Relaxed crystal structures

Mg3Pd4Sb (R-3m), relaxed in r2SCAN:
{"group": "R-3m", "cell": {"a": 4.527, "c": 22.138}, "sites": [["Mg", "3a", 0, 0, 0], ["Mg", "6c", 0, 0, 0.2525], ["Pd", "6c", 0, 0, 0.1243], ["Pd", "6c", 0, 0, 0.3746], ["Sb", "3b", 0, 0, 0.5]]}

SrPd4Sb2 (P42/mnm), relaxed in r2SCAN:
{"group": "P4_2/mnm", "cell": {"a": 8.223, "c": 4.173}, "sites": [["Sr", "2a", 0, 0, 0], ["Pd", "8i", 0.1533, 0.587, 0], ["Sb", "4f", 0.2791, 0.2791, 0]]}

Sr3Pd2Sb3 (Cmcm), relaxed in r2SCAN:
{"group": "Cmcm", "cell": {"a": 4.753, "b": 11.504, "c": 15.914}, "sites": [["Sr", "4c", 0, 0.1281, 0.25], ["Sr", "8f", 0, 0.4093, 0.1093], ["Pd", "8f", 0, 0.2988, 0.5964], ["Sb", "4c", 0, 0.8266, 0.25], ["Sb", "8f", 0, 0.122, 0.0362]]}

Mg2Pd3Sb (P-3m1), relaxed in r2SCAN:
{"group": "P-3m1", "cell": {"a": 4.551, "c": 5.545}, "sites": [["Mg", "2d", "1/3", "2/3", 0.1602], ["Pd", "1a", 0, 0, 0], ["Pd", "2d", "1/3", "2/3", 0.6686], ["Sb", "1b", 0, 0, 0.5]]}

K2Pd2Sb (R-3m), relaxed in r2SCAN:
{"group": "R-3m", "cell": {"a": 4.601, "c": 30.972}, "sites": [["K", "6c", 0, 0, 0.4209], ["Pd", "6c", 0, 0, 0.3192], ["Sb", "3a", 0, 0, 0]]}

K2Pd2Sb (P4/nmm), relaxed in r2SCAN:
{"group": "P4/nmm", "origin": 2, "cell": {"a": 6.276, "c": 9.18}, "sites": [["K", "4f", 0.75, 0.25, 0.2639], ["Pd", "4d", 0, 0, 0], ["Sb", "2c", 0.25, 0.25, 0.1522]]}

LaPd4Sb2 (P42/mnm), relaxed in r2SCAN:
{"group": "P4_2/mnm", "cell": {"a": 8.043, "c": 4.325}, "sites": [["La", "2a", 0, 0, 0], ["Pd", "8i", 0.1476, 0.5948, 0], ["Sb", "4f", 0.2817, 0.2817, 0]]}
